Relaxed crystal structures

Fe2Zn (P-3m1), relaxed in r2SCAN:
{"group": "P-3m1", "cell": {"a": 4.097, "c": 2.49}, "sites": [["Fe", "2d", "1/3", "2/3", 0.3614], ["Zn", "1a", 0, 0, 0]]}

Fe2Zn (Fmmm), relaxed in r2SCAN:
{"group": "Fmmm", "cell": {"a": 3.125, "b": 3.929, "c": 12.103}, "sites": [["Zn", "4a", 0, 0, 0], ["Fe", "8i", 0, 0, 0.3304]]}

Fe2Zn (P-3m1), relaxed in r2SCAN:
{"group": "P-3m1", "cell": {"a": 2.577, "c": 6.534}, "sites": [["Zn", "1a", 0, 0, 0], ["Fe", "2d", "1/3", "2/3", 0.3355]]}
